Relaxed crystal structures

Hg3S2F2 (I213), relaxed in HSE06+D3:
{"group": "I2_13", "cell": {"a": 8.096}, "sites": [["Hg", "12b", 0.3314, 0, 0.25], ["S", "8a", 0.2894, 0.2894, 0.2894], ["F", "8a", 0.0323, 0.0323, 0.0323]]}

Hg3O2Cl2 (I213), relaxed in HSE06+D3:
{"group": "I2_13", "cell": {"a": 8.569}, "sites": [["Hg", "12b", 0.2914, 0, 0.25], ["O", "8a", 0.2389, 0.2389, 0.2389], ["Cl", "8a", 0.9993, 0.9993, 0.9993]]}

Hg3Se2F2 (I213), relaxed in HSE06+D3:
{"group": "I2_13", "cell": {"a": 8.325}, "sites": [["Hg", "12b", 0.334, 0, 0.25], ["Se", "8a", 0.2932, 0.2932, 0.2932], ["F", "8a", 0.0219, 0.0219, 0.0219]]}

Hg2As2O3 (I213), relaxed in HSE06+D3:
{"group": "I2_13", "cell": {"a": 8.431}, "sites": [["O", "12b", 0.1683, 0, 0.25], ["As", "8a", 0.076, 0.076, 0.076], ["Hg", "8a", 0.3438, 0.3438, 0.3438]]}

Hg3C2H2 (I213), relaxed in HSE06+D3:
{"group": "I2_13", "cell": {"a": 10.685}, "sites": [["Hg", "12b", 0.1877, 0, 0.25], ["C", "8a", 0.1843, 0.1843, 0.1843], ["H", "8a", 0.2435, 0.2435, 0.2435]]}

Li2Hg2S3 (I213), relaxed in HSE06+D3:
{"group": "I2_13", "cell": {"a": 8.775}, "sites": [["S", "12b", 0.3903, 0, 0.25], ["Hg", "8a", 0.2166, 0.2166, 0.2166], ["Li", "8a", 0.9713, 0.9713, 0.9713]]}
